Relaxed point defects in Ba3AlP3 (Cmce)

Each is one defect in a periodic cell, named by the atoms that it adds and removes. Nearby atoms may have rearranged, and its site needn't be the most stable one. Unless it was free, the lattice is the bulk crystal's, which may come from another functional.

One P vacancy (Al8Ba24P23, charge +3), relaxed in r2SCAN+rVV10:
55
Lattice="9.6609 -3.3773 0 0 -13.5092 0 0 -6.7546 -12.9778" pbc="T T T"
Al 1.582 -13.564 -12.963
P 0.052 -18.873 -11.791
P 9.578 -15.653 -11.718
P 6.697 -11.365 -11.463
P 2.984 -14.833 -11.45
P 3.018 -8.014 -11.448
Ba 6.289 -14.571 -11.283
Ba 3.396 -11.392 -11.254
Ba 6.231 -8.227 -11.29
Ba 3.241 -18.174 -11.225
Ba 0.056 -15.783 -10.89
Ba 0.043 -9.069 -10.921
Ba 9.624 -9.061 -8.525
Ba 0.023 -12.394 -8.446
Ba 6.245 -11.342 -8.153
Ba 3.366 -7.976 -8.172
Ba 3.392 -14.724 -8.145
P 6.653 -14.742 -8.055
P 6.65 -7.862 -8.089
P 2.958 -18.116 -8.029
P 2.995 -11.346 -8.017
Ba 6.172 -18.093 -7.918
P 9.647 -18.851 -7.662
P 9.657 -12.134 -7.669
Al 1.556 -16.894 -6.494
Al 8.08 -13.508 -6.513
Al 1.578 -10.124 -6.479
Al 8.101 -6.74 -6.504
P 9.626 -8.167 -5.356
P 9.641 -14.862 -5.299
P 6.645 -12.268 -5.006
P 2.973 -15.713 -4.933
P 2.994 -8.922 -4.938
Ba 6.242 -8.889 -4.867
P 6.671 -5.533 -4.933
Ba 6.263 -15.622 -4.78
Ba 3.381 -12.293 -4.812
Ba 3.37 -5.558 -4.786
Ba 0 -14.559 -4.48
Ba 0.002 -7.861 -4.468
Ba 0.096 -4.308 -2.203
Ba 0.079 -11.273 -2.057
Ba 6.319 -12.338 -1.866
Ba 3.402 -8.954 -1.703
Ba 6.245 -5.453 -1.695
Ba 3.447 -2.134 -1.689
P 6.723 -15.633 -1.501
P 3.099 -12.284 -1.461
P 6.617 -8.926 -1.47
P 2.933 -5.539 -1.48
P 0.041 -1.353 -1.191
P 9.613 -11.597 -1.15
Al 8.309 -9.912 -0.347
Al 1.618 -13.532 -0.003
Al 8.161 -3.376 -0.014

One P vacancy (Al8Ba24P23, charge +1), relaxed in r2SCAN+rVV10:
55
Lattice="9.6609 -3.3773 0 0 -13.5092 0 0 -6.7546 -12.9778" pbc="T T T"
Al 8.044 -16.9 -12.944
P 0.045 -18.903 -11.791
P 9.654 -15.545 -11.77
P 2.971 -14.806 -11.454
P 6.682 -11.368 -11.476
P 3.033 -8.014 -11.463
Ba 3.358 -18.138 -11.271
Ba 6.265 -14.649 -11.3
Ba 3.369 -11.409 -11.281
Ba 6.257 -8.139 -11.311
Ba 9.657 -19.184 -10.951
Ba 0.026 -9.049 -10.935
Ba 0.012 -12.405 -8.502
Ba 9.657 -9.042 -8.524
Ba 3.388 -14.721 -8.177
Ba 6.255 -11.347 -8.173
Ba 3.393 -7.987 -8.18
Ba 6.211 -18.096 -8.061
P 6.67 -7.919 -8.07
P 2.987 -18.115 -8.035
P 6.658 -14.732 -8.033
P 2.998 -11.359 -8.017
P 9.658 -18.873 -7.688
P 0.011 -8.752 -7.674
Al 1.575 -16.879 -6.501
Al 8.093 -13.498 -6.501
Al 1.581 -10.13 -6.484
Al 8.095 -6.738 -6.505
P 9.656 -14.873 -5.302
P 9.651 -8.112 -5.309
P 3.004 -15.664 -4.976
P 6.676 -12.242 -4.991
P 3.006 -8.91 -4.963
P 6.661 -5.499 -4.98
Ba 6.273 -15.626 -4.791
Ba 3.409 -12.282 -4.804
Ba 6.265 -8.88 -4.805
Ba 3.377 -5.534 -4.793
Ba 0.002 -14.596 -4.457
Ba 0.012 -7.837 -4.45
Ba 0.061 -11.22 -2.038
Ba 9.632 -7.847 -2.009
Ba 6.318 -12.289 -1.776
Ba 3.402 -8.917 -1.699
Ba 6.252 -5.506 -1.702
Ba 3.417 -2.169 -1.705
P 6.715 -15.634 -1.523
P 3.067 -12.284 -1.49
P 6.63 -8.898 -1.486
P 2.973 -5.545 -1.519
P 9.618 -11.522 -1.172
P 0.041 -1.373 -1.195
Al 1.617 -13.529 -0.009
Al 1.556 -6.786 -0.008
Al 8.139 -3.388 -0.03

One Ba vacancy (Al8Ba23P24, charge -2), relaxed in r2SCAN+rVV10:
55
Lattice="9.6609 -3.3773 0 0 -13.5092 0 0 -6.7546 -12.9778" pbc="T T T"
Al 8.1 -16.897 -12.918
Al 1.556 -13.521 -12.923
P 0.016 -18.982 -11.823
P 0.001 -12.072 -11.791
P 6.633 -11.392 -11.522
P 3.046 -8.035 -11.539
P 6.687 -18.15 -11.427
P 2.95 -14.782 -11.415
Ba 3.349 -18.179 -11.254
Ba 6.251 -14.735 -11.267
Ba 3.4 -11.359 -11.255
Ba 6.321 -21.532 -11.235
Ba 0 -8.844 -10.86
Ba 0 -15.994 -10.829
Ba 0.034 -12.38 -8.546
Ba 6.268 -18.105 -8.151
Ba 6.469 -11.179 -8.183
Ba 3.166 -7.831 -8.202
P 3.055 -18.056 -8.05
Ba 3.422 -14.725 -8.127
P 6.673 -14.714 -8.019
P 3.064 -11.345 -7.987
P 6.485 -7.904 -8.011
P 9.642 -18.811 -7.667
P 0.017 -8.8 -7.643
Al 1.504 -16.977 -6.636
Al 8.114 -6.847 -6.632
Al 8.101 -13.52 -6.486
Al 1.587 -10.154 -6.47
P 0.003 -11.559 -5.302
P 9.64 -8.09 -5.293
P 3 -15.684 -4.994
P 6.67 -5.535 -4.969
P 6.693 -12.269 -4.948
P 2.969 -8.909 -4.915
Ba 6.282 -15.683 -4.822
Ba 3.431 -12.31 -4.817
Ba 6.227 -8.841 -4.823
Ba 3.397 -5.481 -4.837
Ba 0.01 -14.688 -4.5
Ba 9.658 -11.156 -4.518
Ba 0.018 -11.195 -2.062
Ba 9.66 -7.86 -2.018
Ba 6.274 -12.266 -1.668
Ba 3.387 -8.901 -1.662
Ba 6.261 -5.539 -1.705
Ba 3.425 -2.175 -1.716
P 6.681 -15.636 -1.56
P 3.012 -12.277 -1.559
P 6.666 -8.899 -1.496
P 2.99 -5.54 -1.508
P 9.655 -11.496 -1.16
P 0 -1.395 -1.231
Al 1.588 -13.531 -0.066
Al 8.09 -3.38 -0.06

One Al vacancy (Al7Ba24P24, charge -3), loosely relaxed in r2SCAN+rVV10:
55
Lattice="9.6609 -3.3773 0 0 -13.5092 0 0 -6.7546 -12.9778" pbc="T T T"
Al 8.131 -16.872 -12.968
Al 8.059 -10.134 -12.974
P 0.037 -12.095 -11.813
P 9.509 -22.263 -11.651
Ba 3.161 -18.533 -11.503
P 2.987 -14.795 -11.461
P 6.683 -11.451 -11.455
P 6.681 -18.082 -11.444
Ba 6.341 -21.484 -11.257
Ba 6.251 -14.762 -11.31
Ba 3.457 -11.382 -11.307
Ba 0.193 -8.815 -11.17
P 3.26 -8.207 -11.225
Ba 0.008 -15.843 -10.949
Ba 9.629 -15.757 -8.582
Ba 9.629 -9.098 -8.474
Ba 6.172 -18.119 -8.231
Ba 3.371 -14.79 -8.217
Ba 6.25 -11.377 -8.231
Ba 3.427 -8.012 -8.123
P 2.931 -18.138 -8.014
P 6.618 -14.776 -7.974
P 2.97 -11.443 -7.99
P 6.653 -8.017 -7.964
P 9.654 -12.229 -7.759
P 9.627 -18.883 -7.686
Al 1.54 -16.884 -6.483
Al 8.068 -13.512 -6.492
Al 1.565 -10.152 -6.489
Al 8.045 -6.74 -6.498
P 9.615 -8.12 -5.287
P 9.633 -14.814 -5.227
P 6.68 -12.211 -5.026
P 2.981 -8.868 -4.986
P 6.608 -5.476 -5.019
P 2.943 -15.64 -4.949
Ba 3.448 -12.271 -4.85
Ba 6.243 -8.892 -4.773
Ba 3.374 -5.477 -4.767
Ba 6.203 -15.608 -4.726
Ba 9.601 -17.935 -4.505
Ba 0.015 -7.886 -4.404
Ba 0.032 -4.399 -2.021
Ba 0.201 -11.478 -1.824
Ba 6.417 -12.291 -1.707
P 3.31 -12.062 -1.738
Ba 3.49 -8.88 -1.688
Ba 6.239 -5.44 -1.707
P 6.626 -15.616 -1.506
Ba 3.166 -15.252 -1.451
P 6.747 -8.855 -1.533
P 2.981 -5.51 -1.532
P 9.468 -4.759 -1.345
P 0.028 -8.174 -1.155
Al 1.6 -6.762 -0.002

One interstitial Ba atom (Al8Ba25P24, charge +2), loosely relaxed in r2SCAN+rVV10:
57
Lattice="9.6609 -3.3773 0 0 -13.5092 0 0 -6.7546 -12.9778" pbc="T T T"
Al 8.084 -16.913 -12.952
Ba 4.622 -16.94 -12.92
Al 1.55 -13.493 -12.901
Al 8.098 -10.178 -12.935
P 0.045 -18.994 -11.731
P 9.612 -15.551 -11.749
P 2.979 -8.161 -11.457
P 6.766 -18.231 -11.368
P 3.016 -14.744 -11.438
P 6.68 -11.353 -11.386
Ba 6.242 -21.547 -11.274
Ba 3.415 -11.414 -11.231
Ba 6.426 -14.554 -11.123
Ba 0.077 -15.874 -10.916
Ba 0.038 -9.082 -10.9
Ba 3.03 -18.658 -10.782
Ba 9.597 -15.892 -8.481
Ba 9.459 -9.107 -8.405
Ba 6.186 -18.146 -8.143
Ba 3.331 -14.819 -8.122
Ba 6.156 -11.384 -8.11
Ba 3.325 -8.119 -8.112
P 6.581 -14.808 -7.968
P 2.897 -11.46 -7.991
P 6.53 -7.992 -7.973
P 2.856 -18.201 -7.832
P 9.558 -18.955 -7.652
P 9.557 -12.208 -7.679
Al 7.996 -13.569 -6.481
Al 1.454 -10.219 -6.507
Al 1.43 -16.911 -6.396
Al 7.964 -6.772 -6.444
P 9.564 -14.905 -5.253
P 9.51 -8.16 -5.252
P 2.892 -8.938 -5.068
P 6.573 -12.313 -4.98
P 2.891 -15.686 -4.911
P 6.57 -5.549 -4.909
Ba 6.186 -15.717 -4.799
Ba 3.332 -12.324 -4.784
Ba 6.182 -8.937 -4.778
Ba 3.353 -5.485 -4.803
Ba 9.528 -11.24 -4.537
Ba 9.568 -17.988 -4.426
Ba 3.032 -8.471 -2.116
Ba 0.107 -11.306 -1.988
Ba 0.025 -4.45 -2.041
Ba 6.437 -12.51 -1.808
Ba 3.437 -2.204 -1.688
P 6.712 -8.88 -1.551
Ba 6.247 -5.535 -1.633
P 6.736 -15.696 -1.512
P 3.064 -12.387 -1.476
P 2.952 -5.456 -1.463
P 9.656 -11.506 -1.182
P 9.64 -4.778 -1.173
Al 1.587 -13.625 -0.018

One interstitial Al atom (Al9Ba24P24, charge +3), loosely relaxed in r2SCAN+rVV10:
57
Lattice="9.6609 -3.3773 0 0 -13.5092 0 0 -6.7546 -12.9778" pbc="T T T"
Al 8.24 -20.258 -12.954
Al 8.047 -9.976 -12.918
P 9.585 -21.948 -11.831
P 0.001 -12.303 -11.814
P 6.944 -18.654 -11.667
P 3.146 -14.775 -11.514
P 6.61 -11.299 -11.522
P 2.731 -7.896 -11.382
Ba 3.549 -18.158 -11.333
Ba 6.33 -14.685 -11.334
Ba 3.317 -11.411 -11.3
Ba 5.911 -8.159 -11.012
Ba 9.564 -12.53 -10.942
Ba 0.357 -15.701 -10.551
Ba 0.017 -12.44 -8.525
Ba 9.624 -9.016 -8.541
Ba 6.232 -11.32 -8.195
Ba 6.279 -18.173 -8.131
P 2.97 -18.042 -8.088
P 6.675 -14.756 -8.11
Ba 3.478 -14.74 -8.148
P 2.985 -11.342 -8.061
Ba 3.28 -7.943 -8.104
P 6.63 -7.956 -7.914
P 0.007 -8.721 -7.693
P 9.641 -18.834 -7.514
Al 8.082 -13.498 -6.601
Al 1.6 -16.88 -6.468
Al 1.54 -10.152 -6.516
Al 8.091 -6.762 -6.397
P 9.602 -14.976 -5.483
P 0.029 -4.76 -5.284
P 6.648 -12.289 -5.098
P 3.051 -15.693 -4.903
Ba 3.4 -12.324 -4.921
P 2.921 -8.995 -4.913
P 6.658 -5.506 -4.885
Ba 6.317 -15.624 -4.816
Ba 6.212 -8.898 -4.833
Ba 3.375 -5.54 -4.796
Ba 9.618 -11.21 -4.454
Ba 0.034 -14.634 -4.446
Ba 0.252 -11.329 -2.45
Ba 6.055 -12.058 -1.994
Ba 0.014 -4.361 -2.025
Ba 3.442 -8.923 -1.721
Ba 6.234 -5.588 -1.66
P 2.895 -5.606 -1.567
Ba 3.461 -2.071 -1.615
P 2.997 -12.299 -1.495
P 6.739 -8.926 -1.484
P 6.879 -15.078 -1.267
P 9.543 -4.609 -1.164
P 9.629 -11.829 -1.137
Al 8.13 -10.274 -0.051
Al 1.476 -13.408 -0.009
Al 1.596 -6.876 -0.002

Al in place of one P atom (Al9Ba24P23, charge -2), loosely relaxed in r2SCAN+rVV10:
56
Lattice="9.6609 -3.3773 0 0 -13.5092 0 0 -6.7546 -12.9778" pbc="T T T"
Al 8.059 -10.094 -12.972
P 0.12 -12.034 -11.88
P 9.656 -22.264 -11.801
P 3.013 -14.719 -11.491
P 2.942 -8.01 -11.461
P 6.665 -11.346 -11.424
Al 6.6 -18.07 -11.336
Ba 6.302 -14.739 -11.325
Ba 3.39 -11.4 -11.286
Ba 3.234 -18.115 -11.225
Ba 6.202 -8.016 -11.231
Ba 9.655 -19.128 -11.006
Ba 9.651 -12.416 -10.973
Ba 9.529 -15.862 -8.605
Ba 9.596 -9.047 -8.532
Ba 3.38 -14.814 -8.229
Ba 6.217 -11.38 -8.165
Ba 3.388 -8.021 -8.179
P 2.935 -18.222 -7.963
Ba 6.192 -18.087 -8.043
P 6.615 -14.702 -7.979
P 2.937 -11.448 -8.036
P 6.626 -8.02 -7.941
P 0.03 -15.571 -7.682
P 0.001 -8.781 -7.697
Al 1.576 -16.943 -6.463
Al 8.065 -13.495 -6.492
Al 1.558 -10.189 -6.516
Al 8.084 -6.756 -6.476
P 9.628 -14.893 -5.315
P 9.643 -8.162 -5.298
P 3.003 -8.955 -4.982
P 3.022 -15.717 -4.948
P 6.681 -12.25 -4.926
P 6.727 -5.497 -4.915
Ba 6.28 -15.625 -4.764
Ba 3.427 -12.302 -4.801
Ba 6.284 -8.905 -4.773
Ba 3.451 -5.564 -4.784
Ba 0.052 -14.58 -4.476
Ba 0.032 -7.851 -4.48
Ba 0.081 -4.39 -2.076
Ba 9.648 -14.548 -2.019
Ba 6.301 -5.503 -1.675
Ba 3.431 -2.141 -1.66
P 2.959 -12.303 -1.579
Ba 6.283 -12.195 -1.614
Ba 3.512 -8.954 -1.634
P 6.774 -8.784 -1.596
P 3.074 -5.52 -1.574
P 6.657 -15.609 -1.515
P 0.094 -8.073 -1.267
P 9.62 -4.703 -1.211
Al 8.185 -10.053 -0.065
Al 1.648 -6.727 -0.065
Al 1.56 -13.511 -0.029

Al in place of one Ba atom (Al9Ba23P24, charge +1), relaxed in r2SCAN+rVV10:
56
Lattice="9.6609 -3.3773 0 0 -13.5092 0 0 -6.7546 -12.9778" pbc="T T T"
Al 1.522 -13.631 -12.861
Al 8.105 -16.987 -12.841
P 0.013 -19.097 -11.855
P 9.656 -15.488 -11.782
P 6.615 -11.445 -11.6
P 3.089 -8.062 -11.576
Ba 6.38 -21.606 -11.387
Ba 3.335 -18.218 -11.358
P 6.652 -18.21 -11.356
P 2.953 -14.851 -11.372
Ba 6.243 -14.727 -11.357
Ba 3.363 -11.365 -11.388
Ba 9.659 -12.237 -10.837
Ba 0.005 -16.18 -10.617
Ba 0.018 -12.283 -8.562
Ba 6.294 -11.271 -8.327
Ba 3.371 -7.91 -8.325
P 2.207 -18.376 -8.155
Ba 6.34 -17.927 -8.198
Ba 3.372 -14.54 -8.193
P 7.459 -8.24 -8.17
P 6.709 -14.584 -8.067
P 2.955 -11.17 -8.08
P 0.02 -8.324 -7.565
P 9.64 -18.566 -7.521
Al 9.657 -9.192 -7.525
Al 1.466 -16.804 -6.54
Al 8.072 -13.299 -6.49
Al 1.605 -9.926 -6.48
Al 8.184 -6.689 -6.539
P 0.006 -11.275 -5.348
P 9.657 -8.154 -5.281
P 3.013 -15.672 -5.117
P 6.617 -5.539 -5.143
P 6.637 -12.174 -4.975
P 3.059 -8.787 -4.992
Ba 6.27 -15.562 -4.867
Ba 3.397 -12.19 -4.858
Ba 6.304 -8.882 -4.825
Ba 3.354 -5.502 -4.828
Ba 9.643 -17.813 -4.414
Ba 0.011 -7.835 -4.232
Ba 0.016 -11.249 -1.987
Ba 9.652 -7.935 -1.944
Ba 6.229 -5.591 -1.78
Ba 3.428 -2.215 -1.782
P 6.715 -15.752 -1.667
Ba 6.26 -12.303 -1.658
Ba 3.41 -8.935 -1.662
P 2.994 -12.358 -1.638
P 6.688 -9.008 -1.516
P 2.947 -5.661 -1.549
P 0.03 -1.514 -1.244
P 9.629 -11.666 -0.995
Al 1.592 -13.61 -0.106
Al 8.112 -3.493 -0.124
